Relaxed structures from a DFT study of these cases:
- a 2-atom Mo cluster on Si(100)-(2×1), with one OH and one H on each dimer, and every OH on the same side of the row
- a single Mo adatom on Si(100)-(2×1), with one OH and one H on each dimer, and every OH on the same side of the row
- a 3-atom Mo cluster on Si(100)-(2×1), with one OH and one H on each dimer, and every OH on the same side of the row

They can include metastable forms and reference structures, such as a clean host or a free molecule. Learned potentials proposed many of the starting structures, and made any amorphous part.

A slab (H24MoO4Si56, net moment 2 μB), relaxed in r2SCAN+rVV10 with the first 32 atoms held:
85
Lattice="10.8715 0 0 0 10.8715 0 0 0 29.5" pbc="T T F"
H 0.806 0.806 2.006
H 6.239 0.804 2
H 1.912 1.912 2.006
H 7.35 1.914 2
H 3.524 3.524 2.006
H 8.957 3.522 2
H 4.63 4.63 2.006
H 10.068 4.632 2
H 0.804 6.239 2
H 6.242 6.242 2.006
H 7.348 7.348 2.006
H 1.914 7.35 2
H 3.522 8.957 2
H 8.959 8.959 2.006
H 4.632 10.068 2
H 10.066 10.066 2.006
Si 0 0 2.928
Si 5.436 0 2.928
Si 2.718 2.718 2.928
Si 8.154 2.718 2.928
Si 0 5.436 2.928
Si 5.436 5.436 2.928
Si 2.718 8.154 2.928
Si 8.154 8.154 2.928
Si 4.077 1.359 4.287
Si 9.513 1.359 4.287
Si 1.359 4.077 4.287
Si 6.795 4.077 4.287
Si 4.077 6.795 4.287
Si 9.513 6.795 4.287
Si 1.359 9.513 4.287
Si 6.795 9.513 4.287
Si 8.142 0.021 5.644
Si 5.45 2.714 5.64
Si 2.697 5.448 5.644
Si 0.004 8.14 5.64
Si 5.421 8.169 5.637
Si 2.74 10.85 5.636
Si 10.856 2.734 5.659
Si 8.174 5.416 5.66
Si 1.37 1.345 6.933
Si 4.075 4.079 6.941
Si 6.787 6.801 6.937
Si 9.508 9.513 6.941
Si 4.082 9.511 7.024
Si 6.836 1.414 7.058
Si 9.517 4.074 7.092
Si 1.306 6.756 7.058
Si 2.758 2.67 8.262
Si 5.42 5.452 8.266
Si 8.135 8.167 8.267
Si 0.044 10.829 8.262
Si 5.498 0.009 8.354
Si 2.709 8.097 8.355
Si 8.174 2.732 8.517
Si 10.859 5.419 8.517
Si 9.607 1.254 9.734
Si 1.454 3.972 9.733
Si 4.077 6.709 9.747
Si 6.871 9.506 9.747
Si 4.071 1.391 9.757
Si 6.718 4.165 9.755
Si 9.426 6.873 9.756
Si 1.324 9.52 9.759
Mo 4.072 9.515 9.785
Si 0.569 2.135 10.93
Si 7.575 6.016 10.946
Si 2.316 0.403 11.01
Si 4.955 3.2 10.993
Si 3.211 4.895 11.004
Si 5.822 7.75 10.985
Si 10.387 8.637 10.996
Si 8.676 10.365 11.008
H 5.345 2.856 12.394
H 7.911 5.679 12.364
H 10.733 8.244 12.395
H 2.536 0.185 12.474
O 0.088 2.479 12.487
O 2.655 5.241 12.533
O 8.187 10.782 12.541
O 5.459 7.97 12.594
H 8.741 0.55 12.999
H 0.628 3.119 12.963
H 5.916 8.689 13.043
H 3.194 5.842 13.056

A slab (H24MoO4Si56), relaxed in r2SCAN+rVV10 with the first 32 atoms held:
85
Lattice="10.8715 0 0 0 10.8715 0 0 0 29.5" pbc="T T F"
H 0.806 0.806 2.006
H 6.239 0.804 2
H 1.912 1.912 2.006
H 7.35 1.914 2
H 3.524 3.524 2.006
H 8.957 3.522 2
H 4.63 4.63 2.006
H 10.068 4.632 2
H 0.804 6.239 2
H 6.242 6.242 2.006
H 7.348 7.348 2.006
H 1.914 7.35 2
H 3.522 8.957 2
H 8.959 8.959 2.006
H 4.632 10.068 2
H 10.066 10.066 2.006
Si 0 0 2.928
Si 5.436 0 2.928
Si 2.718 2.718 2.928
Si 8.154 2.718 2.928
Si 0 5.436 2.928
Si 5.436 5.436 2.928
Si 2.718 8.154 2.928
Si 8.154 8.154 2.928
Si 4.077 1.359 4.287
Si 9.513 1.359 4.287
Si 1.359 4.077 4.287
Si 6.795 4.077 4.287
Si 4.077 6.795 4.287
Si 9.513 6.795 4.287
Si 1.359 9.513 4.287
Si 6.795 9.513 4.287
Si 8.141 0.014 5.645
Si 5.449 2.705 5.646
Si 10.861 2.735 5.64
Si 8.167 5.43 5.635
Si 5.42 8.164 5.639
Si 2.727 10.858 5.635
Si 2.696 5.458 5.654
Si 0.021 8.133 5.652
Si 1.362 1.36 6.935
Si 4.076 4.075 6.935
Si 6.793 6.793 6.938
Si 9.51 9.512 6.933
Si 6.796 1.358 7.037
Si 9.543 4.118 7.045
Si 4.04 9.482 7.047
Si 1.358 6.796 7.092
Si 10.87 10.87 8.249
Si 2.744 2.696 8.26
Si 5.458 5.405 8.258
Si 8.148 8.16 8.256
Si 8.194 2.764 8.378
Si 5.391 10.834 8.382
Si 0.011 5.447 8.51
Si 2.709 8.144 8.509
Si 4.008 1.366 9.736
Si 9.596 1.352 9.686
Si 1.444 3.989 9.741
Si 6.789 4.146 9.738
Si 4.157 6.697 9.735
Si 6.795 9.428 9.706
Mo 6.828 1.328 9.784
Si 9.436 6.884 9.755
Si 1.275 9.59 9.755
Si 5.013 3.143 10.925
Si 3.266 4.872 10.942
Si 10.301 8.729 10.94
Si 8.565 10.459 10.872
Si 2.208 0.496 10.98
Si 0.493 2.222 10.976
Si 7.66 5.947 10.979
Si 5.912 7.64 10.977
O 8.02 0.049 12.389
H 2.557 0.126 12.385
H 5.321 2.834 12.36
H 8.029 5.598 12.385
H 10.61 8.419 12.37
O 10.837 2.608 12.506
O 2.794 5.215 12.503
O 5.37 8.011 12.506
H 8.598 0.655 12.869
H 0.496 3.254 12.982
H 3.334 5.859 12.972
H 5.9 8.643 13.001

A slab (H24MoO4Si56, net moment 2 μB), relaxed in r2SCAN+rVV10 with the first 32 atoms held:
85
Lattice="10.8715 0 0 0 10.8715 0 0 0 29.5" pbc="T T F"
H 0.806 0.806 2.006
H 6.239 0.804 2
H 1.912 1.912 2.006
H 7.35 1.914 2
H 3.524 3.524 2.006
H 8.957 3.522 2
H 4.63 4.63 2.006
H 10.068 4.632 2
H 0.804 6.239 2
H 6.242 6.242 2.006
H 7.348 7.348 2.006
H 1.914 7.35 2
H 3.522 8.957 2
H 8.959 8.959 2.006
H 4.632 10.068 2
H 10.066 10.066 2.006
Si 0 0 2.928
Si 5.436 0 2.928
Si 2.718 2.718 2.928
Si 8.154 2.718 2.928
Si 0 5.436 2.928
Si 5.436 5.436 2.928
Si 2.718 8.154 2.928
Si 8.154 8.154 2.928
Si 4.077 1.359 4.287
Si 9.513 1.359 4.287
Si 1.359 4.077 4.287
Si 6.795 4.077 4.287
Si 4.077 6.795 4.287
Si 9.513 6.795 4.287
Si 1.359 9.513 4.287
Si 6.795 9.513 4.287
Si 8.141 0.022 5.644
Si 5.449 2.71 5.637
Si 2.693 5.449 5.646
Si 0.003 8.138 5.636
Si 5.424 8.167 5.629
Si 2.743 10.85 5.636
Si 10.854 2.737 5.657
Si 8.173 5.422 5.659
Si 1.373 1.349 6.931
Si 4.07 4.073 6.939
Si 6.789 6.81 6.941
Si 9.508 9.511 6.939
Si 4.096 9.505 7.019
Si 6.837 1.416 7.06
Si 9.516 4.082 7.094
Si 1.297 6.755 7.061
Si 5.417 5.451 8.249
Si 0.051 10.826 8.248
Si 2.747 2.677 8.27
Si 2.691 8.112 8.342
Si 8.121 8.191 8.277
Si 5.485 0.026 8.354
Si 8.172 2.742 8.514
Si 10.846 5.426 8.531
Si 9.609 1.249 9.706
Si 4.068 6.719 9.706
Si 4.082 1.403 9.756
Si 1.446 3.979 9.755
Si 6.71 4.182 9.753
Si 9.397 6.891 9.766
Si 1.304 9.504 9.761
Mo 4.126 9.452 9.823
Si 6.847 9.523 9.769
Si 0.551 2.127 10.928
Si 7.524 6.054 10.946
Si 2.307 0.404 10.976
Si 4.949 3.221 10.986
Si 3.216 4.921 10.997
Si 5.761 7.775 11.034
Si 10.357 8.652 11.003
Si 8.666 10.397 11.018
H 2.552 0.161 12.434
H 5.334 2.877 12.388
H 7.851 5.719 12.365
H 10.721 8.264 12.398
O 8.272 0.037 12.542
O 0.028 2.421 12.484
O 2.689 5.276 12.534
O 5.541 7.838 12.683
H 8.841 0.724 12.906
H 0.567 3.018 13.013
H 5.032 8.6 12.98
H 3.296 5.794 13.072

A slab (H24MoO4Si56), relaxed in PBEsol with the first 32 atoms held:
85
Lattice="10.8715 0 0 0 10.8715 0 0 0 29.5" pbc="T T F"
H 0.806 0.806 2.006
H 6.239 0.804 2
H 1.912 1.912 2.006
H 7.35 1.914 2
H 3.524 3.524 2.006
H 8.957 3.522 2
H 4.63 4.63 2.006
H 10.068 4.632 2
H 0.804 6.239 2
H 6.242 6.242 2.006
H 7.348 7.348 2.006
H 1.914 7.35 2
H 3.522 8.957 2
H 8.959 8.959 2.006
H 4.632 10.068 2
H 10.066 10.066 2.006
Si 0 0 2.928
Si 5.436 0 2.928
Si 2.718 2.718 2.928
Si 8.154 2.718 2.928
Si 0 5.436 2.928
Si 5.436 5.436 2.928
Si 2.718 8.154 2.928
Si 8.154 8.154 2.928
Si 4.077 1.359 4.287
Si 9.513 1.359 4.287
Si 1.359 4.077 4.287
Si 6.795 4.077 4.287
Si 4.077 6.795 4.287
Si 9.513 6.795 4.287
Si 1.359 9.513 4.287
Si 6.795 9.513 4.287
Si 8.139 0.015 5.642
Si 5.449 2.704 5.643
Si 10.863 2.734 5.634
Si 8.166 5.433 5.63
Si 2.695 5.459 5.649
Si 0.019 8.133 5.65
Si 5.421 8.162 5.634
Si 2.724 10.86 5.631
Si 1.362 1.362 6.931
Si 4.075 4.075 6.926
Si 6.792 6.794 6.933
Si 9.507 9.513 6.928
Si 6.794 1.357 7.034
Si 9.553 4.127 7.031
Si 4.032 9.472 7.032
Si 1.357 6.795 7.084
Si 10.867 0.002 8.24
Si 5.467 5.394 8.246
Si 2.751 2.691 8.254
Si 8.203 2.767 8.344
Si 8.141 8.166 8.252
Si 5.386 10.823 8.35
Si 0.016 5.447 8.504
Si 2.707 8.138 8.499
Si 4.024 1.351 9.712
Si 9.584 1.362 9.668
Si 1.447 3.983 9.731
Si 6.803 4.127 9.715
Si 4.159 6.687 9.713
Si 9.436 6.885 9.738
Si 6.779 9.437 9.698
Si 1.273 9.588 9.736
Mo 6.827 1.329 9.754
Si 8.554 10.469 10.85
Si 5.031 3.124 10.894
Si 3.291 4.849 10.916
Si 7.661 5.941 10.95
Si 10.283 8.746 10.906
Si 2.212 0.493 10.95
Si 0.499 2.211 10.956
Si 5.912 7.624 10.956
H 5.334 2.822 12.343
H 2.557 0.123 12.369
O 8.027 0.053 12.384
H 8.027 5.595 12.369
H 10.58 8.45 12.354
O 10.851 2.583 12.501
O 2.845 5.19 12.493
O 5.366 7.967 12.499
H 8.62 0.676 12.844
H 3.401 5.853 12.939
H 0.528 3.233 12.974
H 5.911 8.595 13.004

A slab (H24MoO4Si56), relaxed in rev-vdW-DF2 with the first 32 atoms held:
85
Lattice="10.8715 0 0 0 10.8715 0 0 0 29.5" pbc="T T F"
H 0.806 0.806 2.006
H 6.239 0.804 2
H 1.912 1.912 2.006
H 7.35 1.914 2
H 3.524 3.524 2.006
H 8.957 3.522 2
H 4.63 4.63 2.006
H 10.068 4.632 2
H 0.804 6.239 2
H 6.242 6.242 2.006
H 7.348 7.348 2.006
H 1.914 7.35 2
H 3.522 8.957 2
H 8.959 8.959 2.006
H 4.632 10.068 2
H 10.066 10.066 2.006
Si 0 0 2.928
Si 5.436 0 2.928
Si 2.718 2.718 2.928
Si 8.154 2.718 2.928
Si 0 5.436 2.928
Si 5.436 5.436 2.928
Si 2.718 8.154 2.928
Si 8.154 8.154 2.928
Si 4.077 1.359 4.287
Si 9.513 1.359 4.287
Si 1.359 4.077 4.287
Si 6.795 4.077 4.287
Si 4.077 6.795 4.287
Si 9.513 6.795 4.287
Si 1.359 9.513 4.287
Si 6.795 9.513 4.287
Si 8.165 5.433 5.643
Si 5.421 8.162 5.65
Si 2.724 10.86 5.643
Si 8.143 0.012 5.656
Si 5.447 2.706 5.657
Si 10.863 2.734 5.65
Si 2.697 5.457 5.666
Si 0.021 8.132 5.662
Si 1.365 1.361 6.956
Si 4.077 4.074 6.959
Si 6.792 6.791 6.959
Si 9.511 9.51 6.955
Si 6.796 1.357 7.054
Si 9.546 4.126 7.058
Si 1.358 6.796 7.111
Si 4.033 9.479 7.059
Si 2.748 2.691 8.295
Si 5.465 5.399 8.291
Si 8.148 8.157 8.286
Si 0.004 10.868 8.275
Si 8.198 2.77 8.392
Si 5.385 10.83 8.398
Si 0.011 5.448 8.54
Si 2.709 8.143 8.537
Si 9.599 1.361 9.705
Si 6.784 9.428 9.734
Mo 6.835 1.324 9.813
Si 4.016 1.361 9.781
Si 1.442 3.987 9.781
Si 6.796 4.139 9.784
Si 4.159 6.697 9.77
Si 9.436 6.883 9.798
Si 1.278 9.59 9.796
Si 8.558 10.47 10.894
Si 2.214 0.493 11.034
Si 0.49 2.22 11.022
Si 5.021 3.137 10.982
Si 3.27 4.871 10.985
Si 7.663 5.944 11.035
Si 5.909 7.642 11.024
Si 10.297 8.736 10.988
H 2.568 0.111 12.446
O 7.96 0.116 12.395
H 5.317 2.84 12.433
H 8.042 5.589 12.447
H 10.602 8.43 12.43
O 10.802 2.607 12.558
O 2.788 5.218 12.559
O 5.341 8.017 12.56
H 8.534 0.744 12.874
H 3.33 5.874 13.03
H 0.464 3.255 13.05
H 5.867 8.66 13.064

A slab (H24Mo2O4Si56), relaxed in r2SCAN+rVV10 with the first 32 atoms held:
86
Lattice="10.8715 0 0 0 10.8715 0 0 0 29.5" pbc="T T F"
H 0.806 0.806 2.006
H 6.239 0.804 2
H 1.912 1.912 2.006
H 7.35 1.914 2
H 3.524 3.524 2.006
H 8.957 3.522 2
H 4.63 4.63 2.006
H 10.068 4.632 2
H 0.804 6.239 2
H 6.242 6.242 2.006
H 7.348 7.348 2.006
H 1.914 7.35 2
H 3.522 8.957 2
H 8.959 8.959 2.006
H 4.632 10.068 2
H 10.066 10.066 2.006
Si 0 0 2.928
Si 5.436 0 2.928
Si 2.718 2.718 2.928
Si 8.154 2.718 2.928
Si 0 5.436 2.928
Si 5.436 5.436 2.928
Si 2.718 8.154 2.928
Si 8.154 8.154 2.928
Si 4.077 1.359 4.287
Si 9.513 1.359 4.287
Si 1.359 4.077 4.287
Si 6.795 4.077 4.287
Si 4.077 6.795 4.287
Si 9.513 6.795 4.287
Si 1.359 9.513 4.287
Si 6.795 9.513 4.287
Si 5.461 2.698 5.641
Si 10.847 2.736 5.645
Si 8.17 5.41 5.641
Si 2.698 5.462 5.645
Si 0.021 8.144 5.64
Si 2.735 10.849 5.643
Si 8.129 0.027 5.654
Si 5.412 8.177 5.654
Si 1.351 1.348 6.921
Si 4.092 4.084 6.913
Si 6.803 6.793 6.924
Si 9.516 9.516 6.928
Si 6.784 1.365 7.088
Si 9.489 4.054 7.073
Si 1.369 6.819 7.067
Si 4.071 9.523 7.083
Si 2.76 2.683 8.204
Si 5.461 5.423 8.247
Si 8.202 8.111 8.24
Si 0.004 10.861 8.262
Si 10.844 5.46 8.411
Si 8.131 2.714 8.51
Si 2.71 8.18 8.494
Si 5.435 10.87 8.489
Si 1.408 4.027 9.603
Si 4.004 1.424 9.743
Si 4.175 6.75 9.708
Si 6.886 9.407 9.684
Si 9.546 1.25 9.754
Si 6.737 4.179 9.778
Si 9.44 6.828 9.781
Si 1.247 9.567 9.774
Si 0.5 2.252 10.842
Si 3.199 4.928 10.82
Si 2.198 0.51 10.958
Si 4.925 3.225 10.953
Si 5.959 7.666 10.973
Si 8.635 10.278 10.989
Si 7.612 5.927 11.133
Si 10.396 8.654 11.132
Mo 0.49 6.423 11.621
Mo 9.799 4.918 11.72
O 10.784 2.964 12.311
O 2.405 5.413 12.281
H 2.53 0.214 12.385
H 5.218 2.901 12.383
O 5.389 8.179 12.447
O 7.956 10.636 12.471
H 2.906 5.917 12.934
H 5.948 8.825 12.895
H 0.543 3.125 13.023
H 8.561 0.043 13.164
H 0.475 6.932 13.244
H 9.474 5.061 13.38

A slab (H24Mo2O4Si56), relaxed in r2SCAN+rVV10 with the first 32 atoms held:
86
Lattice="10.8715 0 0 0 10.8715 0 0 0 29.5" pbc="T T F"
H 0.806 0.806 2.006
H 6.239 0.804 2
H 1.912 1.912 2.006
H 7.35 1.914 2
H 3.524 3.524 2.006
H 8.957 3.522 2
H 4.63 4.63 2.006
H 10.068 4.632 2
H 0.804 6.239 2
H 6.242 6.242 2.006
H 7.348 7.348 2.006
H 1.914 7.35 2
H 3.522 8.957 2
H 8.959 8.959 2.006
H 4.632 10.068 2
H 10.066 10.066 2.006
Si 0 0 2.928
Si 5.436 0 2.928
Si 2.718 2.718 2.928
Si 8.154 2.718 2.928
Si 0 5.436 2.928
Si 5.436 5.436 2.928
Si 2.718 8.154 2.928
Si 8.154 8.154 2.928
Si 4.077 1.359 4.287
Si 9.513 1.359 4.287
Si 1.359 4.077 4.287
Si 6.795 4.077 4.287
Si 4.077 6.795 4.287
Si 9.513 6.795 4.287
Si 1.359 9.513 4.287
Si 6.795 9.513 4.287
Si 8.125 0.025 5.649
Si 5.448 2.711 5.637
Si 10.864 2.733 5.636
Si 8.17 5.42 5.634
Si 0.019 8.126 5.636
Si 2.75 10.844 5.635
Si 2.691 5.459 5.662
Si 5.412 8.177 5.66
Si 1.393 1.36 6.914
Si 4.095 4.092 6.944
Si 6.79 6.78 6.938
Si 9.511 9.497 6.916
Si 9.51 4.07 7.035
Si 6.772 1.374 7.069
Si 1.336 6.801 7.097
Si 4.062 9.52 7.1
Si 2.766 2.7 8.248
Si 8.155 8.132 8.245
Si 0.069 10.815 8.195
Si 5.447 5.434 8.3
Si 8.17 2.698 8.396
Si 5.406 0.058 8.485
Si 10.819 5.426 8.473
Si 2.699 8.154 8.5
Si 9.606 1.166 9.636
Si 1.424 3.993 9.656
Si 4.116 6.734 9.744
Si 6.824 9.454 9.661
Si 4.013 1.477 9.827
Si 9.364 6.817 9.782
Si 1.272 9.56 9.774
Si 6.481 4.259 10.028
Si 0.495 2.18 10.82
Mo 8.521 3.188 10.768
Si 8.649 10.289 10.846
Si 2.219 0.481 11.001
Si 3.105 4.979 10.976
Si 5.836 7.779 10.975
Si 10.346 8.583 10.984
Si 7.527 6.08 11.114
Si 4.719 3.236 11.319
Mo 6.893 1.991 11.532
O 10.445 2.842 12.132
O 7.911 0.081 12.273
H 2.556 0.126 12.413
O 2.394 5.478 12.401
H 10.715 8.244 12.392
O 5.21 8.273 12.44
H 7.932 5.923 12.55
H 0.007 3.539 12.642
H 2.911 6.086 12.937
H 8.504 0.426 12.952
H 5.773 8.846 12.967
H 7.436 2.478 13.078

A slab (H24Mo2O4Si56), relaxed in PBEsol with the first 32 atoms held:
86
Lattice="10.8715 0 0 0 10.8715 0 0 0 29.5" pbc="T T F"
H 0.806 0.806 2.006
H 6.239 0.804 2
H 1.912 1.912 2.006
H 7.35 1.914 2
H 3.524 3.524 2.006
H 8.957 3.522 2
H 4.63 4.63 2.006
H 10.068 4.632 2
H 0.804 6.239 2
H 6.242 6.242 2.006
H 7.348 7.348 2.006
H 1.914 7.35 2
H 3.522 8.957 2
H 8.959 8.959 2.006
H 4.632 10.068 2
H 10.066 10.066 2.006
Si 0 0 2.928
Si 5.436 0 2.928
Si 2.718 2.718 2.928
Si 8.154 2.718 2.928
Si 0 5.436 2.928
Si 5.436 5.436 2.928
Si 2.718 8.154 2.928
Si 8.154 8.154 2.928
Si 4.077 1.359 4.287
Si 9.513 1.359 4.287
Si 1.359 4.077 4.287
Si 6.795 4.077 4.287
Si 4.077 6.795 4.287
Si 9.513 6.795 4.287
Si 1.359 9.513 4.287
Si 6.795 9.513 4.287
Si 8.122 0.026 5.645
Si 5.447 2.711 5.633
Si 10.866 2.733 5.629
Si 8.168 5.425 5.627
Si 0.018 8.128 5.636
Si 2.753 10.841 5.632
Si 2.686 5.464 5.657
Si 5.41 8.178 5.66
Si 1.403 1.367 6.905
Si 4.092 4.096 6.932
Si 6.795 6.785 6.939
Si 9.51 9.503 6.912
Si 9.515 4.079 7.014
Si 6.768 1.369 7.064
Si 1.336 6.804 7.093
Si 4.061 9.517 7.1
Si 2.779 2.697 8.246
Si 8.16 8.136 8.249
Si 0.076 10.824 8.179
Si 5.435 5.438 8.29
Si 8.152 2.727 8.364
Si 5.4 0.055 8.486
Si 10.819 5.426 8.458
Si 2.694 8.156 8.501
Si 9.563 1.156 9.596
Si 1.412 3.983 9.634
Si 4.102 6.72 9.744
Si 6.804 9.441 9.66
Si 4.015 1.468 9.826
Si 9.37 6.809 9.771
Si 1.254 9.561 9.764
Si 6.466 4.242 9.995
Mo 8.524 3.205 10.719
Si 0.458 2.166 10.769
Si 8.619 10.298 10.828
Si 2.196 0.488 10.979
Si 3.106 4.948 10.959
Si 5.842 7.74 10.968
Si 10.319 8.592 10.971
Si 7.54 6.046 11.083
Si 4.723 3.213 11.328
Mo 6.889 1.996 11.417
O 10.385 2.852 12.076
O 7.875 0.134 12.244
H 2.514 0.151 12.412
O 2.406 5.429 12.405
H 10.704 8.259 12.389
H 7.939 5.897 12.534
O 5.233 8.216 12.454
H 10.819 3.581 12.561
H 8.469 0.535 12.906
H 2.936 6.053 12.93
H 7.372 2.472 12.984
H 5.805 8.816 12.963

A slab (H24Mo2O4Si56), relaxed in rev-vdW-DF2 with the first 32 atoms held:
86
Lattice="10.8715 0 0 0 10.8715 0 0 0 29.5" pbc="T T F"
H 0.806 0.806 2.006
H 6.239 0.804 2
H 1.912 1.912 2.006
H 7.35 1.914 2
H 3.524 3.524 2.006
H 8.957 3.522 2
H 4.63 4.63 2.006
H 10.068 4.632 2
H 0.804 6.239 2
H 6.242 6.242 2.006
H 7.348 7.348 2.006
H 1.914 7.35 2
H 3.522 8.957 2
H 8.959 8.959 2.006
H 4.632 10.068 2
H 10.066 10.066 2.006
Si 0 0 2.928
Si 5.436 0 2.928
Si 2.718 2.718 2.928
Si 8.154 2.718 2.928
Si 0 5.436 2.928
Si 5.436 5.436 2.928
Si 2.718 8.154 2.928
Si 8.154 8.154 2.928
Si 4.077 1.359 4.287
Si 9.513 1.359 4.287
Si 1.359 4.077 4.287
Si 6.795 4.077 4.287
Si 4.077 6.795 4.287
Si 9.513 6.795 4.287
Si 1.359 9.513 4.287
Si 6.795 9.513 4.287
Si 5.447 2.716 5.649
Si 10.863 2.733 5.645
Si 8.165 5.423 5.644
Si 0.016 8.129 5.647
Si 2.753 10.842 5.643
Si 8.125 0.024 5.658
Si 2.689 5.461 5.671
Si 5.412 8.174 5.671
Si 1.403 1.367 6.928
Si 9.509 9.501 6.938
Si 4.096 4.099 6.966
Si 9.506 4.071 7.049
Si 6.791 6.783 6.967
Si 6.77 1.369 7.087
Si 1.33 6.798 7.114
Si 4.067 9.52 7.117
Si 0.081 10.819 8.212
Si 2.773 2.701 8.279
Si 5.439 5.442 8.341
Si 8.152 8.139 8.282
Si 8.155 2.71 8.424
Si 5.401 0.063 8.516
Si 10.808 5.425 8.496
Si 2.695 8.156 8.518
Si 9.599 1.146 9.667
Si 1.412 3.99 9.681
Si 6.818 9.467 9.706
Si 4.099 6.742 9.788
Si 9.357 6.811 9.819
Si 1.267 9.556 9.807
Si 4.025 1.485 9.869
Si 6.454 4.266 10.086
Si 0.492 2.165 10.848
Mo 8.508 3.182 10.796
Si 8.646 10.291 10.902
Si 2.231 0.469 11.039
Si 3.084 4.981 11.014
Si 5.816 7.798 11.029
Si 10.346 8.569 11.036
Si 7.511 6.092 11.16
Si 4.7 3.236 11.416
Mo 6.881 2.005 11.578
O 10.414 2.835 12.163
O 7.905 0.102 12.338
O 2.342 5.476 12.443
H 10.744 8.215 12.443
H 2.56 0.119 12.465
O 5.168 8.305 12.496
H 7.939 5.916 12.598
H 10.841 3.55 12.674
H 8.503 0.447 13.027
H 2.853 6.095 12.993
H 5.73 8.89 13.032
H 7.441 2.472 13.137

A slab (H24Mo3O4Si56), relaxed in r2SCAN+rVV10 with the first 32 atoms held:
87
Lattice="10.8715 0 0 0 10.8715 0 0 0 29.5" pbc="T T F"
H 0.806 0.806 2.006
H 6.239 0.804 2
H 1.912 1.912 2.006
H 7.35 1.914 2
H 3.524 3.524 2.006
H 8.957 3.522 2
H 4.63 4.63 2.006
H 10.068 4.632 2
H 0.804 6.239 2
H 6.242 6.242 2.006
H 7.348 7.348 2.006
H 1.914 7.35 2
H 3.522 8.957 2
H 8.959 8.959 2.006
H 4.632 10.068 2
H 10.066 10.066 2.006
Si 0 0 2.928
Si 5.436 0 2.928
Si 2.718 2.718 2.928
Si 8.154 2.718 2.928
Si 0 5.436 2.928
Si 5.436 5.436 2.928
Si 2.718 8.154 2.928
Si 8.154 8.154 2.928
Si 4.077 1.359 4.287
Si 9.513 1.359 4.287
Si 1.359 4.077 4.287
Si 6.795 4.077 4.287
Si 4.077 6.795 4.287
Si 9.513 6.795 4.287
Si 1.359 9.513 4.287
Si 6.795 9.513 4.287
Si 2.708 0.022 5.627
Si 8.119 0.026 5.631
Si 5.464 2.69 5.641
Si 0.024 8.125 5.647
Si 5.438 8.164 5.64
Si 10.85 2.741 5.654
Si 2.713 5.434 5.651
Si 8.162 5.423 5.657
Si 4.062 4.024 6.931
Si 9.47 9.486 6.882
Si 1.331 1.357 6.96
Si 6.764 6.765 6.972
Si 4.143 9.617 6.979
Si 6.817 1.379 7.082
Si 9.494 4.07 7.087
Si 1.377 6.777 7.075
Si 10.785 10.844 8.207
Si 2.724 2.685 8.292
Si 5.426 5.333 8.276
Si 8.181 8.121 8.25
Si 2.864 8.214 8.28
Si 5.445 0.055 8.483
Si 8.154 2.711 8.531
Si 0.019 5.385 8.492
Si 1.316 9.611 9.537
Si 4.157 6.763 9.592
Si 9.585 1.245 9.739
Si 6.902 9.487 9.673
Si 4.008 1.423 9.805
Si 1.449 3.977 9.785
Si 6.685 4.095 9.795
Si 9.508 6.854 9.751
Mo 1.629 7.158 10.128
Si 6.024 7.639 10.756
Si 7.686 5.903 10.916
Si 2.3 0.338 10.991
Si 0.539 2.078 10.955
Si 4.843 3.275 11.039
Si 8.658 10.337 10.963
Si 10.258 8.528 11.245
Si 2.929 4.832 11.469
Mo 1.657 8.927 11.939
Mo 3.348 7.308 12.053
O 5.405 7.967 12.341
H 5.291 2.852 12.402
H 7.957 5.639 12.36
O 0.014 2.448 12.482
O 8.08 10.782 12.459
H 5.603 8.819 12.75
O 2.328 4.005 12.839
H 8.613 0.556 12.935
H 0.691 2.986 12.929
H 2.368 6.555 13.222
H 2.994 8.686 13.262
H 2.333 4.585 13.608

A slab (H24Mo3O4Si56), relaxed in PBEsol with the first 32 atoms held:
87
Lattice="10.8715 0 0 0 10.8715 0 0 0 29.5" pbc="T T F"
H 0.806 0.806 2.006
H 6.239 0.804 2
H 1.912 1.912 2.006
H 7.35 1.914 2
H 3.524 3.524 2.006
H 8.957 3.522 2
H 4.63 4.63 2.006
H 10.068 4.632 2
H 0.804 6.239 2
H 6.242 6.242 2.006
H 7.348 7.348 2.006
H 1.914 7.35 2
H 3.522 8.957 2
H 8.959 8.959 2.006
H 4.632 10.068 2
H 10.066 10.066 2.006
Si 0 0 2.928
Si 5.436 0 2.928
Si 2.718 2.718 2.928
Si 8.154 2.718 2.928
Si 0 5.436 2.928
Si 5.436 5.436 2.928
Si 2.718 8.154 2.928
Si 8.154 8.154 2.928
Si 4.077 1.359 4.287
Si 9.513 1.359 4.287
Si 1.359 4.077 4.287
Si 6.795 4.077 4.287
Si 4.077 6.795 4.287
Si 9.513 6.795 4.287
Si 1.359 9.513 4.287
Si 6.795 9.513 4.287
Si 2.697 0.032 5.624
Si 8.116 0.029 5.625
Si 5.468 2.685 5.632
Si 2.71 5.437 5.647
Si 0.021 8.129 5.646
Si 5.434 8.166 5.635
Si 10.846 2.742 5.651
Si 8.161 5.423 5.652
Si 4.061 4.017 6.91
Si 9.467 9.493 6.877
Si 1.324 1.365 6.966
Si 6.758 6.763 6.961
Si 4.153 9.641 6.961
Si 6.817 1.377 7.076
Si 9.482 4.061 7.081
Si 1.367 6.776 7.066
Si 5.437 5.311 8.249
Si 8.174 8.121 8.23
Si 2.873 8.218 8.226
Si 10.774 10.857 8.214
Si 2.73 2.69 8.284
Si 5.439 0.065 8.479
Si 8.15 2.696 8.531
Si 0.018 5.378 8.464
Si 4.13 6.725 9.539
Si 1.287 9.571 9.513
Si 9.508 6.85 9.705
Si 6.891 9.482 9.652
Si 9.582 1.256 9.768
Si 3.992 1.416 9.804
Si 1.474 4.017 9.759
Si 6.666 4.07 9.783
Mo 1.653 7.124 10.032
Si 6.024 7.605 10.701
Si 0.568 2.111 10.934
Si 7.688 5.885 10.861
Si 8.665 10.303 10.941
Si 2.27 0.326 10.96
Si 4.797 3.29 11.027
Si 10.288 8.514 11.168
Si 2.939 4.904 11.449
Mo 3.43 7.346 11.933
Mo 1.684 8.917 11.892
H 7.949 5.654 12.325
O 5.477 7.883 12.342
H 5.252 2.879 12.405
O 0.143 2.53 12.482
O 8.083 10.691 12.463
H 5.648 8.769 12.717
H 0.849 3.134 12.841
O 2.276 4.19 12.869
H 1.979 7.082 12.923
H 8.618 0.466 12.954
H 3.173 8.866 13.024
H 2.149 4.9 13.526
